Relaxed crystal structures

K2Zn3(SeO3)4 (C2/c), relaxed in r2SCAN+rVV10:
{"group": "C2/c", "cell": {"a": 11.296, "b": 8.579, "c": 13.598, "beta": 93.46}, "sites": [["K", "8f", 0.2131, 0.0109, 0.4812], ["Zn", "4e", 0, 0.0094, 0.25], ["Zn", "8f", 0.0257, 0.3478, 0.3994], ["Se", "8f", 0.0209, 0.3016, 0.6321], ["Se", "8f", 0.2008, 0.2181, 0.2212], ["O", "8f", 0.0652, 0.1426, 0.8551], ["O", "8f", 0.0833, 0.4356, 0.9073], ["O", "8f", 0.0894, 0.2668, 0.5257], ["O", "8f", 0.1141, 0.2014, 0.3217], ["O", "8f", 0.1372, 0.368, 0.1539], ["O", "8f", 0.1406, 0.0593, 0.1641]]}

K3Nb3Si2O13 (P-62m), relaxed in r2SCAN+rVV10:
{"group": "P-62m", "cell": {"a": 9.094, "c": 7.728}, "sites": [["K", "3f", 0.6011, 0, 0], ["K", "3g", 0.5993, 0, 0.5], ["Nb", "6i", 0.2369, 0, 0.2492], ["Si", "4h", "1/3", "2/3", 0.213], ["O", "2c", "1/3", "2/3", 0], ["O", "3f", 0.2806, 0, 0], ["O", "3g", 0.2217, 0, 0.5], ["O", "6i", 0.8239, 0, 0.2252], ["O", "12l", 0.4858, 0.1816, 0.2768]]}

K2Ti6O13 (C2/m), relaxed in r2SCAN+rVV10:
{"group": "C2/m", "cell": {"a": 18.042, "b": 3.754, "c": 17.783, "beta": 109.74}, "sites": [["K", "4i", 0.082, 0.5, 0.0705], ["K", "4i", 0.0258, 0.5, 0.3353], ["Ti", "4i", 0.1083, 0, 0.9055], ["Ti", "4i", 0.1427, 0, 0.7471], ["Ti", "4i", 0.1629, 0, 0.5855], ["Ti", "4i", 0.1976, 0, 0.4312], ["Ti", "4i", 0.2226, 0, 0.2727], ["Ti", "4i", 0.2555, 0, 0.1112], ["O", "4i", 0.0252, 0, 0.928], ["O", "4i", 0.2218, 0, 0.8606], ["O", "4i", 0.246, 0, 0.7037], ["O", "4i", 0.2727, 0, 0.5533], ["O", "4i", 0.3035, 0, 0.4027], ["O", "4i", 0.3279, 0, 0.2483], ["O", "4i", 0.3589, 0, 0.0978], ["O", "4i", 0.0632, 0, 0.7817], ["O", "4i", 0.0893, 0, 0.6322], ["O", "4i", 0.1181, 0, 0.474], ["O", "4i", 0.1455, 0, 0.3244], ["O", "4i", 0.1754, 0, 0.1696], ["O", "4i", 0.1843, 0, 0.0178]]}

K2Ti6O13 (C2/m), relaxed in r2SCAN+rVV10:
{"group": "C2/m", "cell": {"a": 18.128, "b": 3.749, "c": 18.057, "beta": 112.19}, "sites": [["K", "2b", 0, 0.5, 0], ["K", "2d", 0, 0.5, 0.5], ["K", "4i", 0.0404, 0.5, 0.2162], ["Ti", "4i", 0.1188, 0, 0.9037], ["Ti", "4i", 0.1401, 0, 0.7391], ["Ti", "4i", 0.1717, 0, 0.5855], ["Ti", "4i", 0.1908, 0, 0.4276], ["Ti", "4i", 0.221, 0, 0.2723], ["Ti", "4i", 0.2477, 0, 0.1155], ["O", "4i", 0.026, 0, 0.9058], ["O", "4i", 0.2239, 0, 0.8561], ["O", "4i", 0.2511, 0, 0.704], ["O", "4i", 0.276, 0, 0.5534], ["O", "4i", 0.2986, 0, 0.404], ["O", "4i", 0.3257, 0, 0.2536], ["O", "4i", 0.3529, 0, 0.1039], ["O", "4i", 0.0649, 0, 0.7747], ["O", "4i", 0.0927, 0, 0.6224], ["O", "4i", 0.1166, 0, 0.4745], ["O", "4i", 0.1422, 0, 0.32], ["O", "4i", 0.1689, 0, 0.1692], ["O", "4i", 0.1819, 0, 0.0172]]}

K2Ti6O13 (Cm), relaxed in r2SCAN+rVV10:
{"group": "Cm", "cell": {"a": 18.057, "b": 3.749, "c": 18.007, "beta": 111.59}, "sites": [["K", "2a", 0.066, 0.5, 0.055], ["K", "2a", 0.0524, 0.5, 0.2424], ["K", "2a", 1.0108, 0.5, 0.5232], ["K", "2a", 0.9669, 0.5, 0.8195], ["Ti", "2a", 0.1324, 0, 0.9257], ["Ti", "2a", 0.1511, 0, 0.7614], ["Ti", "2a", 0.1823, 0, 0.6064], ["Ti", "2a", 0.2027, 0, 0.4485], ["Ti", "2a", 0.2334, 0, 0.2922], ["Ti", "2a", 0.2655, 0, 0.1369], ["Ti", "2a", 0.8986, 0, 0.1154], ["Ti", "2a", 0.8733, 0, 0.2812], ["Ti", "2a", 0.8402, 0, 0.4343], ["Ti", "2a", 0.8208, 0, 0.5927], ["Ti", "2a", 0.7892, 0, 0.747], ["Ti", "2a", 0.7661, 0, 0.9062], ["O", "2a", 0.0425, 0, 0.9351], ["O", "2a", 0.2366, 0, 0.877], ["O", "2a", 0.2615, 0, 0.7239], ["O", "2a", 0.2871, 0, 0.5732], ["O", "2a", 0.3106, 0, 0.4235], ["O", "2a", 0.3389, 0, 0.2734], ["O", "2a", 0.37, 0, 0.1251], ["O", "2a", 0.0768, 0, 0.7995], ["O", "2a", 0.1036, 0, 0.6445], ["O", "2a", 0.1279, 0, 0.4955], ["O", "2a", 0.1546, 0, 0.3407], ["O", "2a", 0.1822, 0, 0.1889], ["O", "2a", 0.1973, 0, 0.04], ["O", "2a", 0.9924, 0, 0.1156], ["O", "2a", 0.7907, 0, 0.1645], ["O", "2a", 0.7613, 0, 0.3156], ["O", "2a", 0.7357, 0, 0.4666], ["O", "2a", 0.7123, 0, 0.6164], ["O", "2a", 0.685, 0, 0.7676], ["O", "2a", 0.6613, 0, 0.92], ["O", "2a", 0.9491, 0, 0.2455], ["O", "2a", 0.9198, 0, 0.3972], ["O", "2a", 0.895, 0, 0.5448], ["O", "2a", 0.869, 0, 0.6997], ["O", "2a", 0.8427, 0, 0.8495], ["O", "2a", 0.8319, 0, 1.0039]]}

K2Ti6O12S (C2/m), relaxed in r2SCAN+rVV10:
{"group": "C2/m", "cell": {"a": 20.172, "b": 3.766, "c": 17.701, "beta": 117.3}, "sites": [["K", "4i", 0.0957, 0.5, 0.0568], ["K", "4i", 0.0382, 0.5, 0.277], ["Ti", "4i", 0.1185, 0, 0.8882], ["Ti", "4i", 0.1391, 0, 0.7245], ["Ti", "4i", 0.1642, 0, 0.5695], ["Ti", "4i", 0.2012, 0, 0.4233], ["Ti", "4i", 0.2309, 0, 0.2723], ["Ti", "4i", 0.2588, 0, 0.1148], ["S", "4i", 0.0115, 0, 0.8939], ["O", "4i", 0.2171, 0, 0.8567], ["O", "4i", 0.2405, 0, 0.7022], ["O", "4i", 0.2702, 0, 0.5568], ["O", "4i", 0.3035, 0, 0.412], ["O", "4i", 0.3295, 0, 0.2603], ["O", "4i", 0.3563, 0, 0.1125], ["O", "4i", 0.07, 0, 0.7584], ["O", "4i", 0.0949, 0, 0.6051], ["O", "4i", 0.1248, 0, 0.4511], ["O", "4i", 0.1558, 0, 0.3076], ["O", "4i", 0.1854, 0, 0.1602], ["O", "4i", 0.1892, 0, 0.0093]]}

K2Ti6O12Se (C2/m), relaxed in r2SCAN+rVV10:
{"group": "C2/m", "cell": {"a": 20.527, "b": 3.773, "c": 17.713, "beta": 118.01}, "sites": [["K", "4i", 0.0982, 0.5, 0.0568], ["K", "4i", 0.0377, 0.5, 0.288], ["Ti", "4i", 0.1207, 0, 0.8857], ["Ti", "4i", 0.1405, 0, 0.7225], ["Ti", "4i", 0.1653, 0, 0.5681], ["Ti", "4i", 0.2021, 0, 0.4226], ["Ti", "4i", 0.2312, 0, 0.2723], ["Ti", "4i", 0.2587, 0, 0.1148], ["Se", "4i", 0.0081, 0, 0.8883], ["O", "4i", 0.2173, 0, 0.8561], ["O", "4i", 0.2406, 0, 0.7018], ["O", "4i", 0.27, 0, 0.5571], ["O", "4i", 0.303, 0, 0.4132], ["O", "4i", 0.3288, 0, 0.262], ["O", "4i", 0.3551, 0, 0.1143], ["O", "4i", 0.0719, 0, 0.7549], ["O", "4i", 0.0966, 0, 0.6023], ["O", "4i", 0.1259, 0, 0.4489], ["O", "4i", 0.1572, 0, 0.3068], ["O", "4i", 0.1865, 0, 0.1596], ["O", "4i", 0.19, 0, 0.0083]]}

K3Ta3Si2O13 (P-62m), relaxed in r2SCAN+rVV10:
{"group": "P-62m", "cell": {"a": 9.074, "c": 7.743}, "sites": [["K", "3f", 0.6016, 0, 0], ["K", "3g", 0.6, 0, 0.5], ["Ta", "6i", 0.2371, 0, 0.2496], ["Si", "4h", "1/3", "2/3", 0.2124], ["O", "2c", "1/3", "2/3", 0], ["O", "3f", 0.2783, 0, 0], ["O", "3g", 0.2229, 0, 0.5], ["O", "6i", 0.8222, 0, 0.2275], ["O", "12l", 0.4861, 0.1802, 0.2759]]}

K3Nb3Si2O13 (P31c), relaxed in r2SCAN+rVV10:
{"group": "P31c", "cell": {"a": 9.047, "c": 7.972}, "sites": [["K", "6c", 0.5848, 0.969, 0.01], ["Nb", "6c", 0.2368, -0.0022, 0.275], ["Si", "2b", "1/3", "2/3", 0.2974], ["Si", "2b", "1/3", "2/3", 0.706], ["O", "2b", "1/3", "2/3", 0.5014], ["O", "6c", 0.8223, 0.0023, 0.2534], ["O", "6c", 0.2573, 0.0137, 0.0025], ["O", "6c", 0.4898, 0.1751, 0.2706], ["O", "6c", 0.4863, 0.1816, 0.731]]}

K2Ti6O12S (C2/m), relaxed in r2SCAN+rVV10:
{"group": "C2/m", "cell": {"a": 24.611, "b": 3.775, "c": 17.785, "beta": 130.19}, "sites": [["K", "4i", 0.1022, 0.5, -0.0067], ["K", "4i", 0.023, 0.5, 0.3666], ["Ti", "4i", 0.1263, 0, 0.8442], ["Ti", "4i", 0.1493, 0, 0.6917], ["Ti", "4i", 0.179, 0, 0.5528], ["Ti", "4i", 0.1979, 0, 0.4019], ["Ti", "4i", 0.2243, 0, 0.2585], ["Ti", "4i", 0.256, 0, 0.1166], ["S", "4i", 0.0253, 0, 0.8145], ["O", "4i", 0.2226, 0, 0.8477], ["O", "4i", 0.2477, 0, 0.7069], ["O", "4i", 0.2724, 0, 0.565], ["O", "4i", 0.2943, 0, 0.4223], ["O", "4i", 0.3205, 0, 0.2827], ["O", "4i", 0.3487, 0, 0.1474], ["O", "4i", 0.082, 0, 0.6993], ["O", "4i", 0.1077, 0, 0.5572], ["O", "4i", 0.1319, 0, 0.4195], ["O", "4i", 0.1565, 0, 0.274], ["O", "4i", 0.1816, 0, 0.1318], ["O", "4i", 0.1917, 0, 0.9884]]}

K2Ti6O12S (C2/m), relaxed in r2SCAN+rVV10:
{"group": "C2/m", "cell": {"a": 16.63, "b": 3.768, "c": 9.175, "beta": 95.59}, "sites": [["K", "4i", 0.4626, 0, 0.2641], ["Ti", "4i", 0.1315, 0, 0.1142], ["Ti", "4i", 0.1751, 0, 0.445], ["Ti", "4i", 0.2294, 0, 0.7735], ["S", "2a", 0, 0, 0], ["O", "4i", 0.2415, 0, 0.246], ["O", "4i", 0.0894, 0, 0.3098], ["O", "4i", 0.2925, 0, 0.5657], ["O", "4i", 0.139, 0, 0.6271], ["O", "4i", 0.3454, 0, 0.8699], ["O", "4i", 0.1751, 0, 0.9274]]}

K2Ti6O12S (C2/m), relaxed in r2SCAN+rVV10:
{"group": "C2/m", "cell": {"a": 20.236, "b": 3.766, "c": 18.027, "beta": 119.43}, "sites": [["K", "2b", 0, 0.5, 0], ["K", "2d", 0, 0.5, 0.5], ["K", "4i", 0.0325, 0.5, 0.2781], ["Ti", "4i", 0.1254, 0, 0.8852], ["Ti", "4i", 0.148, 0, 0.726], ["Ti", "4i", 0.1744, 0, 0.5738], ["Ti", "4i", 0.1967, 0, 0.4212], ["Ti", "4i", 0.2186, 0, 0.2647], ["Ti", "4i", 0.249, 0, 0.114], ["S", "4i", 0.0139, 0, 0.876], ["O", "4i", 0.224, 0, 0.8541], ["O", "4i", 0.2515, 0, 0.7047], ["O", "4i", 0.2741, 0, 0.5573], ["O", "4i", 0.2976, 0, 0.4114], ["O", "4i", 0.3207, 0, 0.2634], ["O", "4i", 0.3506, 0, 0.1214], ["O", "4i", 0.0736, 0, 0.7464], ["O", "4i", 0.0999, 0, 0.6009], ["O", "4i", 0.1233, 0, 0.4542], ["O", "4i", 0.148, 0, 0.3072], ["O", "4i", 0.1741, 0, 0.1542], ["O", "4i", 0.1895, 0, 0.0049]]}
